Relaxed surfaces of ZrN4Si2 (P-3m1)

Miller indices refer to the conventional cell with roughly a = 3.0 Å, c = 9.9 Å. A slab's termination, or an adsorbate's site, needn't be the most stable one. Unless it was free, the lattice is the bulk crystal's, which may come from another functional.

A (0001) slab (8 N, 4 Si and 2 Zr atoms), relaxed in r2SCAN:
14
Lattice="3.0446 0 0 -1.5223 2.6367 0 0 0 31.7012" pbc="T T F"
N 0 1.758 7.497
Si 1.522 0.879 7.961
N 1.522 0.879 9.7
Zr 0 0 10.936
N 0 1.758 12.173
Si 0 1.758 13.912
N 1.522 0.879 14.372
N 0 1.758 17.33
Si 1.522 0.879 17.789
N 1.522 0.879 19.528
Zr 0 0 20.765
N 0 1.758 22.001
Si 0 1.758 23.741
N 1.522 0.879 24.204
